Relaxed structures from a DFT study of these cases:
- tetrakis(dimethylamido)hafnium adsorbed on a full inhibitor layer of ethanol (bound by EtOH → C2H5O* + ½ H2; 5.9 per nm²) on bare Mo(110)
- the reaction Hf(NMe2)4 → C8H23HfN4* + H* (by C-H scission; Hf(NMe2)4 = tetrakis(dimethylamido)hafnium) at a full inhibitor layer of ethanol (bound by EtOH → C2H5O* + ½ H2; 5.9 per nm²) on bare Mo(110)
- the reaction [C2H5O]* + Hf(NMe2)4 → NMe2* + [C2H5O]Hf(NMe2)3 (Hf(NMe2)4 = tetrakis(dimethylamido)hafnium) at a full inhibitor layer of ethanol (bound by EtOH → C2H5O* + ½ H2; 5.9 per nm²) on bare Mo(110)
- the reaction Hf(NMe2)4 → Hf(NMe2)3* + NMe2* (Hf(NMe2)4 = tetrakis(dimethylamido)hafnium) at a full inhibitor layer of ethanol (bound by EtOH → C2H5O* + ½ H2; 5.9 per nm²) on bare Mo(110)
- tetrakis(dimethylamido)hafnium adsorbed on a full inhibitor layer of ethanol (bound by EtOH → C2H5O* + ½ H2; 5.9 per nm²), less one molecule per cell, on bare Mo(110)
- the reaction Hf(NMe2)4 → C8H23HfN4* + H* (by C-H scission; Hf(NMe2)4 = tetrakis(dimethylamido)hafnium) at a full inhibitor layer of ethanol (bound by EtOH → C2H5O* + ½ H2; 5.9 per nm²), less one molecule per cell, on bare Mo(110)
- the reaction [C2H5O]* + Hf(NMe2)4 → NMe2* + [C2H5O]Hf(NMe2)3 (Hf(NMe2)4 = tetrakis(dimethylamido)hafnium) at a full inhibitor layer of ethanol (bound by EtOH → C2H5O* + ½ H2; 5.9 per nm²), less one molecule per cell, on bare Mo(110)
- the reaction Hf(NMe2)4 → Hf(NMe2)3* + NMe2* (Hf(NMe2)4 = tetrakis(dimethylamido)hafnium) at a full inhibitor layer of ethanol (bound by EtOH → C2H5O* + ½ H2; 5.9 per nm²), less one molecule per cell, on bare Mo(110)

They can include metastable forms and reference structures, such as a clean host or a free molecule. Learned potentials proposed many of the starting structures, and made any amorphous part.

A slab (C24H64HfMo88N4O8), relaxed in r2SCAN+rVV10 with the first 44 atoms held:
189
Lattice="12.9631 0 0 -6.1003 11.8623 0 0 0 30" pbc="T T F"
Mo 6.482 0 6
Mo 9.15 0.539 6
Mo 11.819 1.078 6
Mo 1.525 1.618 6
Mo 4.194 2.157 6
Mo 6.863 2.696 6
Mo 9.532 3.235 6
Mo -0.762 3.774 6
Mo 1.906 4.314 6
Mo 4.575 4.853 6
Mo 7.244 5.392 6
Mo -3.05 5.931 6
Mo -0.381 6.47 6
Mo 2.288 7.01 6
Mo 4.957 7.549 6
Mo 7.625 8.088 6
Mo -2.669 8.627 6
Mo 0 9.166 6
Mo 2.669 9.706 6
Mo 5.338 10.245 6
Mo -4.957 10.784 6
Mo -2.288 11.323 6
Mo 0 0 8.223
Mo 2.669 0.539 8.223
Mo 5.338 1.078 8.223
Mo 8.007 1.618 8.223
Mo 10.676 2.157 8.223
Mo 0.381 2.696 8.223
Mo 3.05 3.235 8.223
Mo 5.719 3.774 8.223
Mo 8.388 4.314 8.223
Mo -1.906 4.853 8.223
Mo 0.763 5.392 8.223
Mo 3.431 5.931 8.223
Mo 6.1 6.47 8.223
Mo 8.769 7.01 8.223
Mo -1.525 7.549 8.223
Mo 1.144 8.088 8.223
Mo 3.813 8.627 8.223
Mo 6.482 9.166 8.223
Mo -3.813 9.706 8.223
Mo -1.144 10.245 8.223
Mo 1.525 10.784 8.223
Mo 4.194 11.323 8.223
Mo 1.539 1.594 10.441
Mo 4.189 2.165 10.449
Mo 9.538 3.253 10.414
Mo 1.902 4.302 10.429
Mo -3.047 5.927 10.429
Mo -2.687 8.623 10.431
Mo 2.686 9.716 10.418
Mo -4.958 10.772 10.434
Mo 6.49 0.005 10.455
Mo 9.161 0.549 10.466
Mo 11.824 1.068 10.478
Mo 6.861 2.705 10.466
Mo -0.749 3.771 10.461
Mo 4.59 4.88 10.483
Mo 7.255 5.409 10.47
Mo -0.385 6.465 10.486
Mo 2.283 7.006 10.478
Mo 4.954 7.561 10.465
Mo 7.611 8.085 10.475
Mo 0.01 9.169 10.474
Mo 5.324 10.256 10.459
Mo -2.268 11.338 10.475
Mo 8.052 1.691 12.547
Mo -0.011 0.088 12.648
Mo 2.546 0.499 12.593
Mo 0.36 2.804 12.578
Mo 3.11 3.258 12.623
Mo 5.735 3.713 12.599
Mo 8.405 4.414 12.644
Mo -2.012 4.741 12.586
Mo 3.361 5.823 12.607
Mo 8.859 7.096 12.617
Mo -1.521 7.544 12.65
Mo 1.193 8.151 12.552
Mo 6.553 9.143 12.596
Mo -3.742 9.795 12.62
Mo -1.206 10.189 12.585
Mo 1.533 10.839 12.619
Mo 4.111 11.193 12.639
Mo 5.392 1.171 12.743
Mo 10.609 2.094 12.664
Mo 0.813 5.433 12.747
Mo 3.905 8.611 12.65
Mo 6.086 6.473 12.785
O 11.281 0.53 14.066
O 3.609 1.576 14.073
O -0.427 4.261 14.063
O 6.802 4.795 14.109
O 4.342 6.95 14.125
O 0.101 7.067 14.054
O 8.172 8.664 14.086
O -0.106 11.299 14.055
C 11.188 0.599 15.496
C 3.361 1.422 15.472
H 6.914 3.347 15.536
H -1.546 3.404 15.538
C -0.706 4.105 15.456
C 6.874 4.44 15.495
C 4 6.716 15.497
C 0.266 7.331 15.456
C 8.346 8.713 15.508
H -3.249 10.365 15.543
C 0.08 11.074 15.455
H 7.949 0.419 15.605
H 2.288 1.242 15.596
H 2.984 7.093 15.648
H 1.038 8.103 15.554
H -1.417 8.655 15.56
H 0.604 10.12 15.562
H 10.325 1.234 15.736
H 0.843 2.664 15.736
H 9.004 4.673 15.673
H 3.983 5.632 15.66
H -4.935 10.841 15.729
H 3.885 0.526 15.816
H 3.351 3.535 15.815
H -1.047 5.067 15.847
H -3.85 7.975 15.764
H 5.773 10.455 15.819
H 4.015 10.614 15.751
H 12.096 1.093 15.859
H 0.653 6.421 15.926
H -0.904 10.966 15.926
H 6.452 1.279 15.984
H 5.951 4.772 15.982
H -1.785 6.991 16.012
H 7.403 8.409 15.967
C -4.201 10.079 16
C 6.974 0.327 16.093
H 1.325 4.312 16.134
H 8.085 6.118 16.111
C -1.029 7.776 16.085
C 4.934 11.091 16.107
C 3.803 2.639 16.247
H 4.885 2.755 16.206
C 0.503 3.596 16.194
C 8.093 5.029 16.165
H 4.992 8.466 16.244
H 5.974 6.991 16.303
C 4.969 7.393 16.433
H -0.863 8.018 17.14
H -4.086 10.057 17.088
H 7.124 0.124 17.156
H 0.264 3.412 17.244
H 8.114 4.731 17.218
H 4.901 11.168 17.198
H 3.497 2.554 17.293
H 1.599 9.355 17.379
H 4.669 7.227 17.472
H -2.031 4.699 18.025
H -3.089 6.938 18.023
H 1.292 5.816 18.15
H -0.668 10.264 18.18
H 2.444 8.221 18.444
C 1.8 9.104 18.432
H 2.991 5.704 18.631
H 1.908 4.313 18.839
H 2.379 9.943 18.85
C 1.969 5.408 18.916
C -1.801 4.857 19.09
C -2.81 7.024 19.084
N 0.586 8.867 19.181
C -0.28 10.027 19.184
H -0.897 4.291 19.33
H -2.661 8.089 19.295
N -1.622 6.259 19.4
H 0.246 10.923 19.549
H 10.331 4.419 19.665
H 9.287 6.69 19.677
H -1.14 9.87 19.843
N 1.602 5.885 20.234
Hf 0.036 7.163 20.177
H 3.505 5.637 21.118
H 2.41 4.26 21.315
C 2.452 5.359 21.274
N -0.475 7.739 22.056
H 1.195 9.014 22.141
H 2.141 5.744 22.247
H -2.243 6.637 22.276
C -1.64 7.362 22.827
C 0.335 8.721 22.75
H -0.236 9.635 22.976
H -2.275 8.232 23.054
H 0.717 8.331 23.705
H -1.359 6.909 23.789

A slab (C16H40Mo88O8), relaxed in r2SCAN+rVV10 with the first 44 atoms held:
152
Lattice="12.9631 0 0 -6.1003 11.8623 0 0 0 25" pbc="T T F"
Mo 6.482 0 6
Mo 9.15 0.539 6
Mo 11.819 1.078 6
Mo 1.525 1.618 6
Mo 4.194 2.157 6
Mo 6.863 2.696 6
Mo 9.532 3.235 6
Mo -0.762 3.774 6
Mo 1.906 4.314 6
Mo 4.575 4.853 6
Mo 7.244 5.392 6
Mo -3.05 5.931 6
Mo -0.381 6.47 6
Mo 2.288 7.01 6
Mo 4.957 7.549 6
Mo 7.625 8.088 6
Mo -2.669 8.627 6
Mo 0 9.166 6
Mo 2.669 9.706 6
Mo 5.338 10.245 6
Mo -4.957 10.784 6
Mo -2.288 11.323 6
Mo 0 0 8.223
Mo 2.669 0.539 8.223
Mo 5.338 1.078 8.223
Mo 8.007 1.618 8.223
Mo 10.676 2.157 8.223
Mo 0.381 2.696 8.223
Mo 3.05 3.235 8.223
Mo 5.719 3.774 8.223
Mo 8.388 4.314 8.223
Mo -1.906 4.853 8.223
Mo 0.763 5.392 8.223
Mo 3.431 5.931 8.223
Mo 6.1 6.47 8.223
Mo 8.769 7.01 8.223
Mo -1.525 7.549 8.223
Mo 1.144 8.088 8.223
Mo 3.813 8.627 8.223
Mo 6.482 9.166 8.223
Mo -3.813 9.706 8.223
Mo -1.144 10.245 8.223
Mo 1.525 10.784 8.223
Mo 4.194 11.323 8.223
Mo 1.539 1.594 10.44
Mo 4.188 2.165 10.447
Mo 9.539 3.254 10.416
Mo 1.901 4.301 10.43
Mo -3.045 5.928 10.431
Mo -2.687 8.624 10.431
Mo 2.684 9.715 10.419
Mo -4.959 10.772 10.432
Mo 6.49 0.005 10.456
Mo 9.161 0.55 10.466
Mo 11.826 1.069 10.477
Mo 6.861 2.704 10.465
Mo -0.748 3.773 10.464
Mo 4.59 4.879 10.481
Mo 7.256 5.409 10.469
Mo -0.385 6.465 10.488
Mo 2.281 7.005 10.479
Mo 4.953 7.561 10.463
Mo 7.611 8.085 10.472
Mo 0.01 9.168 10.476
Mo 5.324 10.256 10.457
Mo -2.267 11.338 10.475
Mo 8.053 1.69 12.547
Mo -0.01 0.09 12.644
Mo 2.546 0.497 12.59
Mo 0.363 2.806 12.583
Mo 3.111 3.258 12.62
Mo 5.735 3.71 12.596
Mo 8.408 4.413 12.643
Mo -2.005 4.738 12.591
Mo 3.361 5.824 12.602
Mo 8.861 7.094 12.617
Mo 1.191 8.15 12.56
Mo 3.905 8.612 12.648
Mo 6.553 9.144 12.588
Mo -3.742 9.795 12.618
Mo -1.205 10.188 12.587
Mo 1.532 10.842 12.624
Mo 4.111 11.193 12.637
Mo 5.394 1.167 12.745
Mo 10.61 2.098 12.664
Mo -1.519 7.545 12.65
Mo 0.81 5.441 12.757
Mo 6.089 6.471 12.781
O 11.287 0.531 14.061
O 3.606 1.577 14.068
O -0.416 4.257 14.078
O 6.799 4.794 14.103
O 4.347 6.949 14.117
O 0.088 7.077 14.073
O 8.161 8.668 14.08
O -0.106 11.294 14.063
C 11.207 0.6 15.491
C 3.345 1.433 15.466
H 6.918 3.352 15.537
C -0.715 4.124 15.47
C 6.878 4.445 15.491
C 3.989 6.698 15.482
C 0.235 7.342 15.477
C 8.308 8.734 15.505
H -3.294 10.392 15.542
C 0.073 11.075 15.467
H 7.922 0.449 15.629
H 2.27 1.258 15.58
H -1.524 3.389 15.554
H 9.007 4.68 15.64
H 3.989 5.613 15.634
H 2.964 7.054 15.616
H 0.999 8.121 15.586
H -1.456 8.658 15.565
H 0.612 10.129 15.582
H 10.351 1.241 15.739
H 4.021 10.626 15.749
H -4.984 10.863 15.685
H 3.862 0.538 15.821
H 12.122 1.088 15.846
H 3.328 3.546 15.795
H -1.112 5.08 15.822
H -3.891 8.003 15.785
H 5.776 10.448 15.803
H 0.872 2.748 15.874
H 7.358 8.43 15.949
H -0.914 10.955 15.93
H 6.408 1.284 15.998
H 5.96 4.78 15.983
H 0.622 6.437 15.954
H -1.825 6.994 16.01
C -4.254 10.108 15.985
C 6.945 0.34 16.109
C 8.104 5.038 16.144
H 8.093 6.126 16.085
C -1.071 7.78 16.092
C 4.946 11.092 16.1
C 3.784 2.656 16.232
H 4.866 2.775 16.188
H 1.298 4.432 16.167
C 0.495 3.698 16.259
H 5.94 6.991 16.338
H 4.947 8.457 16.254
C 4.928 7.384 16.442
H -0.928 8.028 17.148
H -4.162 10.106 17.075
H 7.088 0.138 17.174
H 8.139 4.743 17.197
H 4.923 11.165 17.191
H 3.48 2.575 17.28
H 0.24 3.578 17.315
H 4.601 7.215 17.472

A slab (C24H64HfMo88N4O8), relaxed in r2SCAN+rVV10 with the first 44 atoms held:
189
Lattice="12.9631 0 0 -6.1003 11.8623 0 0 0 30" pbc="T T F"
Mo 6.482 0 6
Mo 9.15 0.539 6
Mo 11.819 1.078 6
Mo 1.525 1.618 6
Mo 4.194 2.157 6
Mo 6.863 2.696 6
Mo 9.532 3.235 6
Mo -0.762 3.774 6
Mo 1.906 4.314 6
Mo 4.575 4.853 6
Mo 7.244 5.392 6
Mo -3.05 5.931 6
Mo -0.381 6.47 6
Mo 2.288 7.01 6
Mo 4.957 7.549 6
Mo 7.625 8.088 6
Mo -2.669 8.627 6
Mo 0 9.166 6
Mo 2.669 9.706 6
Mo 5.338 10.245 6
Mo -4.957 10.784 6
Mo -2.288 11.323 6
Mo 0 0 8.223
Mo 2.669 0.539 8.223
Mo 5.338 1.078 8.223
Mo 8.007 1.618 8.223
Mo 10.676 2.157 8.223
Mo 0.381 2.696 8.223
Mo 3.05 3.235 8.223
Mo 5.719 3.774 8.223
Mo 8.388 4.314 8.223
Mo -1.906 4.853 8.223
Mo 0.763 5.392 8.223
Mo 3.431 5.931 8.223
Mo 6.1 6.47 8.223
Mo 8.769 7.01 8.223
Mo -1.525 7.549 8.223
Mo 1.144 8.088 8.223
Mo 3.813 8.627 8.223
Mo 6.482 9.166 8.223
Mo -3.813 9.706 8.223
Mo -1.144 10.245 8.223
Mo 1.525 10.784 8.223
Mo 4.194 11.323 8.223
Mo 9.147 0.515 10.44
Mo 4.182 2.166 10.448
Mo 9.528 3.209 10.449
Mo -2.675 8.629 10.414
Mo 2.687 9.722 10.419
Mo -4.966 10.774 10.443
Mo 6.504 0 10.464
Mo 11.822 1.061 10.463
Mo 1.526 1.593 10.451
Mo 6.867 2.707 10.463
Mo -0.736 3.796 10.458
Mo 1.898 4.308 10.458
Mo 4.573 4.865 10.467
Mo 7.258 5.392 10.474
Mo 9.894 5.929 10.47
Mo -0.371 6.485 10.456
Mo 2.283 6.991 10.495
Mo 4.95 7.553 10.456
Mo 7.613 8.073 10.496
Mo 0.014 9.169 10.466
Mo 5.331 10.254 10.47
Mo -2.263 11.339 10.462
Mo 10.641 2.171 12.524
Mo -1.96 4.858 12.499
Mo 2.56 0.478 12.606
Mo 7.994 1.69 12.619
Mo 0.304 2.729 12.646
Mo 3.095 3.223 12.583
Mo 5.719 3.739 12.594
Mo 3.398 5.827 12.62
Mo -1.53 7.507 12.627
Mo 1.195 8.124 12.56
Mo 3.856 8.614 12.616
Mo 6.557 9.147 12.575
Mo -3.728 9.77 12.584
Mo -1.201 10.181 12.583
Mo 1.567 10.816 12.623
Mo -0.011 0.111 12.67
Mo 5.358 1.061 12.68
Mo 6.122 6.413 12.67
Mo 8.864 7.069 12.685
Mo 4.172 11.232 12.672
Mo 0.79 5.348 12.808
Mo 8.33 4.274 12.872
H 10.07 3.728 13.667
O -0.08 11.301 14.046
O 3.625 1.552 14.071
O 4.481 7.034 14.057
O 0.047 7.088 14.078
O 7.81 5.992 14.167
O 8.109 8.895 14.154
O 5.536 11.414 14.32
O 0.409 3.997 14.419
H 5.296 2.925 14.524
H 7.903 1.727 14.575
H 5.886 4.63 14.718
C 7.995 2.874 14.796
H -1.202 5.049 15.147
H 11.231 1.37 15.201
H -1.361 3.312 15.227
C 5.753 3.66 15.248
H 8.964 2.875 15.311
H -4.965 10.607 15.252
C -0.644 4.129 15.366
C -4.757 9.547 15.428
H -2.623 9.734 15.401
C 11.312 0.305 15.477
C 3.455 1.349 15.484
H 1.459 2.116 15.521
H -2.884 6.464 15.518
C 4.62 7.086 15.484
C 0.006 7.405 15.473
H 5.45 9.072 15.486
H 1.479 9.784 15.49
C 0.041 11.376 15.472
H 3.183 0.298 15.643
C 7.956 6.163 15.582
H 2.085 7.845 15.596
H -0.318 8.448 15.564
H 2.183 11.391 15.638
H 6.108 0.573 15.749
H 5.55 6.581 15.744
H 3.719 9.039 15.749
N 6.973 3.16 15.793
H 9.593 4.803 15.842
H 7.687 7.193 15.819
H 4.219 11.852 15.827
H 2.685 3.322 15.857
H 1.687 6.16 15.899
H 3.8 6.517 15.93
C 1.34 10.766 15.943
H -0.826 10.877 15.919
H 4.414 1.53 15.975
C 2.409 2.277 16.029
H 4.972 3.818 16.001
H -0.751 6.779 15.954
C 4.65 8.514 15.977
H 7.256 5.49 16.072
C 9.352 5.846 16.051
C 1.364 7.187 16.081
H 7.418 9.152 16.08
C -3.405 9.386 16.084
H 0.357 0.433 16.248
H -3.192 8.351 16.342
C 12.329 0.132 16.587
C -0.167 4.127 16.809
H 6.272 10.955 16.917
H 0.687 4.786 16.958
H -3.375 9.986 17
H 1.351 10.657 17.031
H 2.28 2.113 17.102
H 0.116 3.126 17.132
H 9.43 6.028 17.127
H 4.811 8.536 17.06
H 10.486 2.177 17.193
H 1.359 7.386 17.156
H 12.061 0.748 17.449
H -0.979 4.474 17.454
H 9.624 3.623 17.705
H 5.545 5.509 17.758
Hf 7.106 2.923 17.859
H 5.968 0.164 18.036
C 9.905 2.606 18.017
H 4.221 0.422 18.096
H 6.777 6.717 18.146
H 3.481 11.762 18.176
N 8.725 1.826 18.342
C 6.277 5.807 18.515
C 5.174 0.675 18.588
N 5.408 2.103 18.631
N 7.213 4.738 18.784
C 9.034 0.53 18.892
H 10.572 2.721 18.886
H 3.388 2.62 19
H 8.118 0.006 19.171
C 4.394 2.776 19.417
H 5.716 6.09 19.419
H 4.58 3.85 19.452
H 8.771 5.983 19.505
H 5.146 0.24 19.599
H 9.658 0.618 19.793
C 8.162 5.116 19.808
H 8.84 4.29 20.032
H 4.377 2.405 20.452
H 7.654 5.393 20.743

A slab (C24H64HfMo88N4O8), relaxed in r2SCAN+rVV10 with the first 44 atoms held:
189
Lattice="12.9631 0 0 -6.1003 11.8623 0 0 0 30" pbc="T T F"
Mo 6.482 0 6
Mo 9.15 0.539 6
Mo 11.819 1.078 6
Mo 1.525 1.618 6
Mo 4.194 2.157 6
Mo 6.863 2.696 6
Mo 9.532 3.235 6
Mo -0.762 3.774 6
Mo 1.906 4.314 6
Mo 4.575 4.853 6
Mo 7.244 5.392 6
Mo -3.05 5.931 6
Mo -0.381 6.47 6
Mo 2.288 7.01 6
Mo 4.957 7.549 6
Mo 7.625 8.088 6
Mo -2.669 8.627 6
Mo 0 9.166 6
Mo 2.669 9.706 6
Mo 5.338 10.245 6
Mo -4.957 10.784 6
Mo -2.288 11.323 6
Mo 0 0 8.223
Mo 2.669 0.539 8.223
Mo 5.338 1.078 8.223
Mo 8.007 1.618 8.223
Mo 10.676 2.157 8.223
Mo 0.381 2.696 8.223
Mo 3.05 3.235 8.223
Mo 5.719 3.774 8.223
Mo 8.388 4.314 8.223
Mo -1.906 4.853 8.223
Mo 0.763 5.392 8.223
Mo 3.431 5.931 8.223
Mo 6.1 6.47 8.223
Mo 8.769 7.01 8.223
Mo -1.525 7.549 8.223
Mo 1.144 8.088 8.223
Mo 3.813 8.627 8.223
Mo 6.482 9.166 8.223
Mo -3.813 9.706 8.223
Mo -1.144 10.245 8.223
Mo 1.525 10.784 8.223
Mo 4.194 11.323 8.223
Mo 1.532 1.593 10.444
Mo 9.527 3.222 10.444
Mo 1.902 4.306 10.442
Mo -2.672 8.635 10.405
Mo 2.681 9.714 10.418
Mo -4.959 10.759 10.433
Mo 6.501 0 10.461
Mo 9.163 0.532 10.462
Mo 11.833 1.069 10.463
Mo 4.191 2.166 10.454
Mo 6.874 2.711 10.467
Mo -0.742 3.793 10.459
Mo 4.575 4.871 10.459
Mo 7.25 5.396 10.46
Mo 9.898 5.926 10.472
Mo -0.368 6.487 10.46
Mo 2.283 6.998 10.496
Mo 4.954 7.566 10.462
Mo 7.617 8.084 10.48
Mo 0.012 9.17 10.47
Mo 5.326 10.257 10.469
Mo -2.271 11.33 10.474
Mo -1.95 4.804 12.507
Mo -0.028 0.102 12.632
Mo 2.543 0.48 12.597
Mo 7.982 1.697 12.607
Mo 10.747 2.132 12.618
Mo 0.376 2.801 12.626
Mo 3.104 3.234 12.584
Mo 5.726 3.751 12.586
Mo 3.403 5.841 12.598
Mo 6.149 6.441 12.65
Mo 8.874 7.039 12.579
Mo -1.516 7.515 12.608
Mo 1.19 8.141 12.579
Mo 3.873 8.655 12.632
Mo 6.56 9.201 12.624
Mo -3.762 9.751 12.629
Mo -1.22 10.18 12.588
Mo 1.525 10.826 12.625
Mo 4.098 11.248 12.636
Mo 5.368 1.052 12.706
Mo 0.833 5.365 12.827
Mo 8.358 4.267 12.866
H 10.113 3.678 13.696
O 3.633 1.56 14.049
O 4.476 7.007 14.04
O 11.269 0.493 14.118
O 7.794 6.057 14.119
O 0.039 7.055 14.078
O -0.104 11.253 14.079
O 7.963 9.137 14.282
O 0.492 4.003 14.435
H 5.365 2.897 14.51
H 7.948 1.803 14.571
H 5.89 4.63 14.658
C 8.032 2.948 14.797
H -1.24 4.919 15.095
H -4.88 10.98 15.149
C 5.778 3.671 15.221
H 9.001 2.962 15.312
H -1.182 3.197 15.327
C -0.561 4.1 15.379
H -0.953 8.2 15.448
C 10.97 0.204 15.493
C 3.522 1.332 15.462
C 7.883 6.308 15.526
H -2.981 6.754 15.532
C 4.401 6.88 15.462
C -0.224 7.381 15.451
C -4.914 9.923 15.459
H 2.104 10.897 15.462
C -0.042 10.959 15.481
H 3.292 0.27 15.608
H 1.499 2.004 15.586
H 1.56 8.553 15.628
H -0.224 9.891 15.59
H 4.696 10.987 15.573
H 10.029 0.714 15.739
H 3.477 6.344 15.701
H 7.558 7.339 15.693
H 3.677 8.883 15.747
H -2.792 9.706 15.665
N 7.008 3.232 15.793
H 9.593 5.056 15.819
H 5.237 6.259 15.785
H 4.497 1.538 15.916
H 2.681 3.262 15.916
H -0.708 6.531 15.929
H 5.424 8.704 15.929
H 4.981 3.827 15.956
H 7.201 5.624 16.029
C 9.283 6.081 16.033
H -0.854 11.483 15.984
H 0.059 0.167 16.139
H 7.545 0.535 16.139
C 2.457 2.202 16.066
C 4.462 8.229 16.133
H 7.138 9.775 16.055
C 1.299 11.316 16.078
C 1.035 7.768 16.179
H 1.704 6.914 16.271
C -3.686 9.605 16.288
C 12.08 0.622 16.429
H -0.74 1.699 16.434
H -3.714 8.593 16.691
C -0.037 4.304 16.791
H 0.733 5.076 16.81
H 2.373 2.002 17.138
H 9.324 6.25 17.113
H -3.615 10.306 17.126
H 1.382 10.893 17.083
H 0.4 3.39 17.193
H 0.796 8.134 17.182
H 4.34 8.126 17.216
H 10.498 2.373 17.339
H 11.842 0.304 17.448
H -0.852 4.613 17.453
H 9.616 3.848 17.724
H 5.399 5.601 17.799
Hf 7.088 3.13 17.879
H 5.925 0.4 17.985
H 6.595 6.887 18.024
H 4.181 0.646 18.134
C 9.894 2.857 18.113
H 9.534 0.15 18.339
N 8.709 2.092 18.456
C 6.166 5.982 18.482
C 5.155 0.89 18.587
N 5.386 2.317 18.657
N 7.164 4.973 18.754
C 9.002 0.809 19.041
H 10.537 3.032 18.989
H 3.377 2.844 19.068
H 8.079 0.307 19.337
H 5.65 6.296 19.403
H 8.671 6.34 19.352
C 4.389 2.966 19.482
H 5.173 0.428 19.586
H 4.592 4.034 19.567
C 8.135 5.448 19.716
H 9.632 0.911 19.937
H 8.875 4.677 19.937
H 4.375 2.547 20.499
H 7.653 5.73 20.664

A slab (C16H40Mo88O8), relaxed in r2SCAN+rVV10 with the first 44 atoms held:
152
Lattice="12.9631 0 0 -6.1003 11.8623 0 0 0 25" pbc="T T F"
Mo 6.482 0 6
Mo 9.15 0.539 6
Mo 11.819 1.078 6
Mo 1.525 1.618 6
Mo 4.194 2.157 6
Mo 6.863 2.696 6
Mo 9.532 3.235 6
Mo -0.762 3.774 6
Mo 1.906 4.314 6
Mo 4.575 4.853 6
Mo 7.244 5.392 6
Mo -3.05 5.931 6
Mo -0.381 6.47 6
Mo 2.288 7.01 6
Mo 4.957 7.549 6
Mo 7.625 8.088 6
Mo -2.669 8.627 6
Mo 0 9.166 6
Mo 2.669 9.706 6
Mo 5.338 10.245 6
Mo -4.957 10.784 6
Mo -2.288 11.323 6
Mo 0 0 8.223
Mo 2.669 0.539 8.223
Mo 5.338 1.078 8.223
Mo 8.007 1.618 8.223
Mo 10.676 2.157 8.223
Mo 0.381 2.696 8.223
Mo 3.05 3.235 8.223
Mo 5.719 3.774 8.223
Mo 8.388 4.314 8.223
Mo -1.906 4.853 8.223
Mo 0.763 5.392 8.223
Mo 3.431 5.931 8.223
Mo 6.1 6.47 8.223
Mo 8.769 7.01 8.223
Mo -1.525 7.549 8.223
Mo 1.144 8.088 8.223
Mo 3.813 8.627 8.223
Mo 6.482 9.166 8.223
Mo -3.813 9.706 8.223
Mo -1.144 10.245 8.223
Mo 1.525 10.784 8.223
Mo 4.194 11.323 8.223
Mo 6.866 2.69 10.441
Mo 9.539 3.226 10.403
Mo 4.573 4.881 10.445
Mo -2.69 8.62 10.425
Mo 2.68 9.711 10.415
Mo -4.956 10.769 10.436
Mo 6.493 0.001 10.463
Mo 9.165 0.532 10.464
Mo 11.83 1.071 10.474
Mo 1.531 1.597 10.46
Mo 4.19 2.167 10.453
Mo -0.746 3.785 10.471
Mo 1.895 4.308 10.45
Mo 7.27 5.398 10.45
Mo -3.047 5.929 10.456
Mo -0.381 6.487 10.471
Mo 2.269 7.003 10.498
Mo 4.947 7.557 10.463
Mo 7.613 8.068 10.5
Mo 0.007 9.168 10.478
Mo 5.333 10.251 10.465
Mo -2.265 11.344 10.478
Mo 5.749 3.734 12.536
Mo -1.987 4.79 12.507
Mo 2.549 0.491 12.622
Mo 8.023 1.738 12.552
Mo 10.684 2.174 12.633
Mo 0.368 2.787 12.636
Mo 3.148 3.234 12.589
Mo 8.325 4.353 12.63
Mo 3.406 5.827 12.611
Mo -1.542 7.529 12.645
Mo 1.194 8.14 12.577
Mo 3.876 8.63 12.634
Mo 6.55 9.169 12.591
Mo -3.744 9.765 12.597
Mo -1.211 10.186 12.585
Mo 1.537 10.84 12.627
Mo 4.102 11.241 12.615
Mo 0.015 0.077 12.658
Mo 6.076 6.389 12.709
Mo 8.865 7.07 12.734
Mo 5.387 1.132 12.754
Mo 0.816 5.351 12.814
O 11.245 0.559 14.06
O 3.582 1.627 14.081
O 7.761 5.85 14.13
O 0.036 7.045 14.054
O 4.46 7.002 14.078
O 8.136 8.746 14.114
O -0.105 11.298 14.055
O 0.588 3.934 14.445
H -1.043 2.933 15.213
H -1.189 4.676 15.209
C -0.473 3.856 15.385
C -0.161 7.31 15.45
C 10.883 0.471 15.451
C 3.286 1.706 15.482
H 9.159 3.981 15.545
C 7.749 5.605 15.54
C 4.477 6.95 15.51
H -0.655 8.283 15.526
C -4.699 9.14 15.488
H -2.569 9.291 15.53
H -4.834 10.227 15.517
C -0.039 11.158 15.479
H 2.204 1.567 15.591
H 3.145 3.846 15.576
H 4.051 11.523 15.557
H 7.8 0.535 15.718
H 10.378 1.406 15.72
H 6.895 4.944 15.737
H 5.457 8.852 15.721
H 0.486 10.219 15.689
H 9.886 5.574 15.783
H 5.33 6.34 15.815
H 3.574 6.436 15.842
H -0.846 6.555 15.848
H 1.806 8.077 15.762
H 3.706 8.944 15.786
H 6.275 1.405 15.879
H 4.775 3.218 15.877
H -1.064 11.068 15.857
H 3.79 0.873 15.984
C 9.021 4.955 16.027
H 7.577 6.56 16.049
H -3.176 7.698 15.991
C 6.782 0.464 16.109
H -0.096 0.966 16.118
C 3.71 3.039 16.054
H 1.636 6.342 16.073
C 4.566 8.341 16.091
H 7.45 8.672 16.052
C -3.361 8.77 16.074
H 6.407 11.098 16.101
C 1.15 7.312 16.184
C 12.093 0.22 16.313
C 0.043 3.876 16.81
H 0.741 3.052 16.969
H 0.561 4.807 17.038
H 3.519 3.063 17.13
H 8.973 4.818 17.111
H -3.327 9.057 17.129
H 6.823 0.338 17.194
H 0.997 7.516 17.247
H 4.603 8.3 17.183
H 11.82 0.263 17.371
H -0.79 3.762 17.51
